Relaxed structures from a DFT study of these cases:
- the reaction Ni* + 2 Cl* → Ni vacancy + NiCl2(g) at a top Ni atom (originally bonded to 5 Cl) on NiCl2(10-14)
- the reaction Ni(CH3)* + Cl* → Ni vacancy + NiCl(CH3)(g) at a top Ni atom (originally bonded to 5 Cl) on NiCl2(10-14)
- the reaction Ni* + Cl* + CH4(g) → Ni(CH3)* + HCl(g) at a top Ni atom (originally bonded to 5 Cl) on NiCl2(10-14)
- the reaction Ni* + 2 Cl* + CH4(g) → Ni vacancy + NiCl(CH3)(g) + HCl(g) at a top Ni atom (originally bonded to 5 Cl) on NiCl2(10-14)
- the etch reaction NiCl2(s) + CH4(g) → NiCl(CH3)(g) + HCl(g) of bulk NiCl2 (R-3m)
- a top Ni atom (originally bonded to 5 Cl) carrying 1 CH3 (the surface has 1 Cl fewer) on NiCl2(10-14)

They can include metastable forms and reference structures, such as a clean host or a free molecule. Learned potentials proposed many of the starting structures, and made any amorphous part.

A slab (1 C, 47 Cl, 3 H and 24 Ni atoms, net moment 47.4 μB), relaxed in r2SCAN+rVV10 with the first 18 atoms held:
75
Lattice="12.4831 0 0 -4.6805 11.5724 0 0 0 27.5" pbc="T T F"
Cl 9.55 1.821 6
Cl 6.689 3.749 6
Cl 3.828 5.678 6
Cl 0.968 7.607 6
Cl -1.893 9.536 6
Cl 7.73 11.464 6
Cl 4.924 1.132 6.312
Cl 2.064 3.06 6.312
Cl -0.797 4.989 6.312
Cl 8.825 6.918 6.312
Cl 5.965 8.847 6.312
Cl 3.104 10.775 6.312
Ni 7.295 1.563 6.384
Ni 4.435 3.492 6.384
Ni 1.574 5.42 6.384
Ni -1.287 7.349 6.384
Ni 8.336 9.278 6.384
Ni 5.475 11.207 6.384
Ni 4.87 1.05 8.714
Cl 7.227 1.462 8.701
Ni 1.999 2.973 8.723
Cl 4.36 3.388 8.7
Ni -0.862 4.892 8.736
Cl 1.496 5.312 8.706
Cl 6.411 6.431 8.747
Ni 8.764 6.816 8.722
Cl -1.362 7.232 8.705
Ni 5.906 8.764 8.708
Cl 8.266 9.163 8.7
Cl 0.698 10.292 8.746
Ni 3.048 10.695 8.712
Cl 5.404 11.106 8.699
Cl 2.524 0.647 8.751
Cl -0.349 2.573 8.778
Cl 9.277 4.487 8.767
Cl 3.552 8.364 8.75
Cl 0.145 0.162 11.144
Ni 2.483 0.578 11.138
Cl 4.833 0.978 11.109
Cl 1.971 2.907 11.114
Cl -0.92 4.821 11.145
Ni 6.365 6.393 11.134
Cl 8.713 6.741 11.115
Ni 3.511 8.31 11.136
Cl 5.857 8.716 11.085
Ni 0.652 10.218 11.13
Cl 2.995 10.633 11.102
Ni -0.39 2.497 11.185
Cl 6.838 4.026 11.155
Ni 9.211 4.39 11.164
Cl 4.012 5.971 11.186
Cl 1.156 7.881 11.161
Cl -1.695 9.805 11.154
Cl 9.742 2.079 11.262
Ni 0.078 0.02 13.452
Ni 6.748 4.205 13.45
Ni 3.945 5.925 13.506
Ni 1.086 7.782 13.479
Ni -1.759 9.692 13.472
Cl 0.604 10.143 13.549
Cl 2.445 0.474 13.55
Cl -0.357 2.384 13.592
Cl 9.021 4.268 13.574
Cl 6.285 6.474 13.562
Cl 3.434 8.257 13.552
Ni 9.815 1.936 13.734
Cl 5.637 11.248 13.692
Cl 4.625 3.735 13.944
Cl 1.711 5.604 13.891
Cl -1.157 7.507 13.863
Cl 8.486 9.412 13.852
C 9.381 1.939 15.643
H 8.298 1.777 15.684
H 9.637 2.908 16.071
H 9.896 1.128 16.152

A slab (1 C, 47 Cl, 3 H and 24 Ni atoms, net moment 46 μB), relaxed in r2SCAN+rVV10 with the first 18 atoms held:
75
Lattice="12.4831 0 0 -4.6805 11.5724 0 0 0 27.5" pbc="T T F"
Cl 9.55 1.821 6
Cl 6.689 3.749 6
Cl 3.828 5.678 6
Cl 0.968 7.607 6
Cl -1.893 9.536 6
Cl 7.73 11.464 6
Cl 4.924 1.132 6.312
Cl 2.064 3.06 6.312
Cl -0.797 4.989 6.312
Cl 8.825 6.918 6.312
Cl 5.965 8.847 6.312
Cl 3.104 10.775 6.312
Ni 7.295 1.563 6.384
Ni 4.435 3.492 6.384
Ni 1.574 5.42 6.384
Ni -1.287 7.349 6.384
Ni 8.336 9.278 6.384
Ni 5.475 11.207 6.384
Ni 4.867 1.046 8.717
Cl 7.218 1.453 8.7
Cl -0.334 2.575 8.728
Ni 1.998 2.975 8.719
Cl 4.359 3.382 8.704
Cl 9.273 4.514 8.736
Ni -0.861 4.899 8.719
Cl 1.503 5.316 8.702
Ni 8.766 6.823 8.722
Cl -1.359 7.244 8.703
Ni 5.904 8.753 8.718
Cl 8.261 9.166 8.703
Ni 3.048 10.69 8.721
Cl 5.403 11.09 8.701
Cl 2.517 0.641 8.755
Cl 6.411 6.426 8.762
Cl 3.551 8.357 8.761
Cl 0.696 10.287 8.763
Cl 9.739 2.102 11.038
Cl 0.111 0.148 11.15
Ni 2.474 0.584 11.133
Cl 4.82 0.977 11.116
Ni -0.447 2.493 11.122
Cl 1.929 2.892 11.12
Ni 9.234 4.389 11.141
Cl -0.899 4.828 11.107
Cl 8.716 6.744 11.115
Ni 3.506 8.284 11.146
Cl 5.856 8.685 11.119
Ni 0.651 10.224 11.149
Cl 3.002 10.619 11.121
Cl 6.865 4.004 11.185
Cl 4.009 5.947 11.176
Ni 6.375 6.343 11.151
Cl 1.146 7.882 11.177
Cl -1.713 9.813 11.179
H 5.911 11.402 13.079
Ni 0.091 0.078 13.447
Ni 6.83 3.906 13.506
Cl 9.195 4.325 13.543
Ni 3.948 5.83 13.49
Ni 1.073 7.771 13.49
Ni -1.781 9.715 13.492
Cl 2.421 0.508 13.56
Cl -0.551 2.34 13.572
Cl 6.314 6.271 13.563
Cl 3.449 8.202 13.565
Cl 0.587 10.137 13.565
Ni 9.663 2.018 13.721
Cl 4.563 3.648 13.883
Cl 1.685 5.587 13.877
Cl -1.191 7.534 13.88
Cl 8.41 9.495 13.889
C 10.075 0.17 14.007
Cl 7.477 1.759 14.016
H 4.548 11.064 14.123
H 10.702 0.085 14.908

A slab (1 C, 47 Cl, 3 H and 24 Ni atoms, net moment 46 μB), relaxed in r2SCAN+rVV10 with the first 18 atoms held:
75
Lattice="12.4831 0 0 -4.6805 11.5724 0 0 0 27.5" pbc="T T F"
Cl 9.55 1.821 6
Cl 6.689 3.749 6
Cl 3.828 5.678 6
Cl 0.968 7.607 6
Cl -1.893 9.536 6
Cl 7.73 11.464 6
Cl 4.924 1.132 6.312
Cl 2.064 3.06 6.312
Cl -0.797 4.989 6.312
Cl 8.825 6.918 6.312
Cl 5.965 8.847 6.312
Cl 3.104 10.775 6.312
Ni 7.295 1.563 6.384
Ni 4.435 3.492 6.384
Ni 1.574 5.42 6.384
Ni -1.287 7.349 6.384
Ni 8.336 9.278 6.384
Ni 5.475 11.207 6.384
Ni 4.869 1.043 8.715
Cl 7.226 1.455 8.7
Ni 1.994 2.965 8.723
Cl 4.355 3.382 8.702
Ni -0.86 4.897 8.734
Cl 1.497 5.304 8.703
Cl 6.412 6.439 8.749
Ni 8.767 6.83 8.72
Cl -1.354 7.237 8.703
Cl 3.555 8.359 8.75
Ni 5.906 8.763 8.716
Cl 8.262 9.174 8.697
Ni 3.047 10.688 8.716
Cl 5.402 11.103 8.7
Cl 2.517 0.642 8.752
Cl -0.36 2.569 8.755
Cl 9.283 4.502 8.778
Cl 0.697 10.285 8.752
Cl 0.113 0.141 11.141
Ni 2.487 0.575 11.138
Cl 4.838 0.978 11.098
Ni -0.426 2.472 11.137
Cl 1.929 2.889 11.126
Cl 6.873 4.051 11.148
Cl -0.892 4.813 11.141
Ni 6.372 6.375 11.14
Cl 8.718 6.793 11.098
Ni 3.508 8.287 11.138
Cl 5.852 8.703 11.11
Ni 0.658 10.22 11.142
Cl 3.006 10.615 11.107
Ni 9.234 4.453 11.188
Cl 4.007 5.951 11.161
Cl 1.154 7.875 11.168
Cl -1.698 9.808 11.181
Cl 9.72 2.112 11.256
Ni 0.23 0.075 13.424
Ni 6.847 3.939 13.461
Ni 3.957 5.834 13.478
Cl 6.29 6.311 13.547
Ni 1.091 7.767 13.485
Ni -1.745 9.723 13.501
Cl 2.548 0.518 13.556
Ni 9.68 2.021 13.642
Cl -0.583 2.191 13.589
Cl 9.124 4.517 13.568
Cl 3.456 8.203 13.557
Cl 0.632 10.128 13.554
Cl 7.484 1.717 13.691
Cl 4.597 3.65 13.87
Cl 1.699 5.577 13.868
Cl -1.164 7.535 13.89
Cl 8.446 9.508 13.915
C 9.709 1.768 15.54
H 9.482 0.712 15.694
H 10.693 2.034 15.919
H 8.934 2.397 15.968

A slab (1 C, 47 Cl, 3 H and 24 Ni atoms, net moment 46 μB), relaxed in r2SCAN+rVV10 with the first 18 atoms held:
75
Lattice="12.4831 0 0 -4.6805 11.5724 0 0 0 27.5" pbc="T T F"
Cl 9.55 1.821 6
Cl 6.689 3.749 6
Cl 3.828 5.678 6
Cl 0.968 7.607 6
Cl -1.893 9.536 6
Cl 7.73 11.464 6
Cl 4.924 1.132 6.312
Cl 2.064 3.06 6.312
Cl -0.797 4.989 6.312
Cl 8.825 6.918 6.312
Cl 5.965 8.847 6.312
Cl 3.104 10.775 6.312
Ni 7.295 1.563 6.384
Ni 4.435 3.492 6.384
Ni 1.574 5.42 6.384
Ni -1.287 7.349 6.384
Ni 8.336 9.278 6.384
Ni 5.475 11.207 6.384
Ni 4.859 1.037 8.724
Cl 7.216 1.452 8.705
Cl -0.346 2.56 8.665
Ni 1.992 2.962 8.712
Cl 4.349 3.375 8.709
Cl 9.276 4.499 8.74
Ni -0.861 4.891 8.705
Cl 1.499 5.303 8.702
Ni 8.768 6.823 8.716
Cl -1.358 7.236 8.702
Ni 5.907 8.758 8.72
Cl 8.263 9.169 8.703
Ni 3.045 10.688 8.724
Cl 5.401 11.097 8.703
Cl 2.504 0.634 8.767
Cl 6.416 6.428 8.753
Cl 3.558 8.357 8.758
Cl 0.693 10.282 8.761
Ni -0.451 2.473 11.014
Cl 4.801 0.964 11.121
Cl 1.893 2.879 11.13
Ni 9.236 4.409 11.139
Cl -0.892 4.806 11.097
Ni 6.377 6.35 11.142
Cl 8.725 6.749 11.106
Ni 3.514 8.285 11.144
Cl 5.865 8.685 11.116
Cl 2.997 10.613 11.118
Cl 0.074 0.184 11.212
Ni 2.449 0.562 11.157
Cl 9.761 2.117 11.162
Cl 6.879 4.013 11.161
Cl 4.017 5.942 11.161
Cl 1.156 7.869 11.167
Cl -1.718 9.794 11.173
Ni 0.647 10.211 11.151
Ni 6.817 3.893 13.477
Ni 3.963 5.814 13.476
Ni 1.105 7.754 13.482
Ni -1.769 9.635 13.487
Ni -4.575 11.462 13.495
Cl 2.377 0.445 13.578
H -0.055 2.231 13.608
Cl 9.175 4.402 13.568
Cl 6.313 6.255 13.554
Cl 3.465 8.19 13.555
Cl 0.584 10.109 13.563
Ni 9.84 2.258 13.72
Cl 4.56 3.62 13.847
H -0.709 3.883 13.751
Cl 7.553 1.769 13.882
Cl 1.712 5.563 13.871
Cl -1.14 7.456 13.863
Cl 8.48 9.31 13.903
Cl 10.459 0.185 14.14
C -0.851 2.847 14.053
H -0.79 2.745 15.141

A slab (1 C, 47 Cl, 3 H and 24 Ni atoms, net moment 48 μB), relaxed in r2SCAN+rVV10 with the first 18 atoms held:
75
Lattice="12.4831 0 0 -4.6805 11.5724 0 0 0 27.5" pbc="T T F"
Cl 9.55 1.821 6
Cl 6.689 3.749 6
Cl 3.828 5.678 6
Cl 0.968 7.607 6
Cl -1.893 9.536 6
Cl 7.73 11.464 6
Cl 4.924 1.132 6.312
Cl 2.064 3.06 6.312
Cl -0.797 4.989 6.312
Cl 8.825 6.918 6.312
Cl 5.965 8.847 6.312
Cl 3.104 10.775 6.312
Ni 7.295 1.563 6.384
Ni 4.435 3.492 6.384
Ni 1.574 5.42 6.384
Ni -1.287 7.349 6.384
Ni 8.336 9.278 6.384
Ni 5.475 11.207 6.384
Cl 2.52 0.645 8.744
Ni 4.871 1.049 8.714
Cl 7.229 1.458 8.701
Ni 2.002 2.974 8.715
Cl 4.363 3.387 8.699
Ni -0.862 4.9 8.726
Cl 1.499 5.314 8.702
Ni 8.764 6.823 8.724
Cl -1.36 7.24 8.704
Cl 3.554 8.364 8.749
Ni 5.906 8.76 8.716
Cl 8.263 9.167 8.702
Ni 3.049 10.693 8.717
Cl 5.407 11.1 8.701
Cl -0.348 2.574 8.756
Cl 9.273 4.497 8.766
Cl 6.409 6.433 8.757
Cl 0.699 10.29 8.756
Cl 0.139 0.16 11.141
Ni 2.492 0.586 11.127
Cl 4.828 0.982 11.103
Cl 1.966 2.907 11.098
Cl -0.908 4.829 11.119
Ni 6.366 6.357 11.147
Cl 8.712 6.756 11.113
Ni 3.503 8.292 11.137
Cl 5.852 8.697 11.112
Ni 0.654 10.226 11.142
Cl 3.007 10.623 11.112
Cl 9.739 2.078 11.184
Ni -0.397 2.507 11.153
Cl 6.853 4.021 11.16
Ni 9.221 4.41 11.167
Cl 4 5.96 11.158
Cl 1.148 7.884 11.159
Cl -1.704 9.812 11.16
H 6.067 11.257 13.062
Ni 0.107 0.093 13.454
Cl 2.447 0.496 13.547
Ni 9.592 1.906 13.542
Cl -0.377 2.386 13.541
Ni 6.765 3.901 13.477
Ni 3.923 5.851 13.477
Cl 6.287 6.279 13.55
Ni 1.061 7.778 13.475
Ni -1.776 9.708 13.474
Cl 9.131 4.325 13.557
Cl 3.44 8.213 13.551
Cl 0.591 10.133 13.55
Cl 7.284 1.719 13.864
Cl 4.496 3.672 13.858
Cl 1.665 5.6 13.86
Cl -1.196 7.523 13.863
Cl 8.429 9.489 13.87
C 10.195 0.065 13.957
H 4.771 10.851 14.115
H 10.819 0.075 14.867

A slab (1 C, 47 Cl, 3 H and 24 Ni atoms, net moment 46 μB), relaxed in r2SCAN+rVV10 with the first 18 atoms held:
75
Lattice="12.4831 0 0 -4.6805 11.5724 0 0 0 27.5" pbc="T T F"
Cl 9.55 1.821 6
Cl 6.689 3.749 6
Cl 3.828 5.678 6
Cl 0.968 7.607 6
Cl -1.893 9.536 6
Cl 7.73 11.464 6
Cl 4.924 1.132 6.312
Cl 2.064 3.06 6.312
Cl -0.797 4.989 6.312
Cl 8.825 6.918 6.312
Cl 5.965 8.847 6.312
Cl 3.104 10.775 6.312
Ni 7.295 1.563 6.384
Ni 4.435 3.492 6.384
Ni 1.574 5.42 6.384
Ni -1.287 7.349 6.384
Ni 8.336 9.278 6.384
Ni 5.475 11.207 6.384
Ni 4.86 1.041 8.717
Cl 7.214 1.452 8.701
Cl -0.333 2.574 8.734
Ni 1.998 2.97 8.721
Cl 4.36 3.38 8.703
Cl 9.273 4.515 8.727
Ni -0.856 4.897 8.717
Cl 1.506 5.315 8.702
Ni 8.771 6.826 8.717
Cl -1.356 7.245 8.702
Ni 5.906 8.762 8.715
Cl 8.264 9.167 8.705
Ni 3.046 10.692 8.72
Cl 5.403 11.094 8.701
Cl 2.512 0.637 8.76
Cl 6.411 6.431 8.754
Cl 3.553 8.36 8.761
Cl 0.694 10.283 8.763
Cl 9.739 2.102 11.034
Cl 4.814 0.971 11.117
Ni -0.435 2.49 11.138
Cl 1.943 2.893 11.112
Cl 6.856 4.016 11.148
Ni 9.241 4.379 11.121
Cl -0.907 4.836 11.103
Ni 6.377 6.371 11.132
Cl 8.72 6.732 11.117
Ni 3.512 8.294 11.147
Cl 5.859 8.693 11.113
Ni 0.644 10.214 11.145
Cl 2.999 10.621 11.119
Cl 0.098 0.148 11.184
Ni 2.449 0.573 11.15
Cl 4.018 5.95 11.177
Cl 1.157 7.875 11.176
Cl -1.714 9.804 11.175
H 7.314 2.039 13.078
Ni 6.8 3.97 13.444
Ni 0.02 0.083 13.505
Cl -0.478 2.431 13.54
Ni 3.954 5.851 13.493
Ni 1.08 7.765 13.487
Ni -1.797 9.704 13.489
Cl 2.405 0.49 13.562
Cl 9.139 4.223 13.569
Cl 6.324 6.294 13.558
Cl 3.458 8.203 13.564
Cl 0.59 10.132 13.561
Ni 9.69 1.999 13.719
Cl 4.606 3.644 13.888
Cl 1.713 5.577 13.881
Cl -1.175 7.515 13.876
Cl 8.433 9.457 13.884
C 7.823 1.688 14.006
Cl 5.591 11.448 14.014
H 7.512 0.648 14.122
H 7.509 2.238 14.906

A molecule (1 C, 1 Cl, 3 H and 1 Ni atoms, net moment 2 μB), relaxed in r2SCAN+rVV10:
6
pbc="F F F"
Ni 0.011 0.474 1.062
Cl -0.021 2.319 2.009
C 0.002 -0.538 -0.543
H -0.873 -1.196 -0.53
H -0.032 0.088 -1.433
H 0.912 -1.147 -0.564

A molecule (1 C, 1 Cl, 3 H and 1 Ni atoms), relaxed in r2SCAN+rVV10:
6
pbc="F F F"
Ni 0.13 1.254 0.059
Cl -0.151 1.696 -1.877
C 0.009 -0.52 0.349
H -0.983 -0.928 0.164
H 0.795 -1.097 -0.134
H 0.202 -0.404 1.439
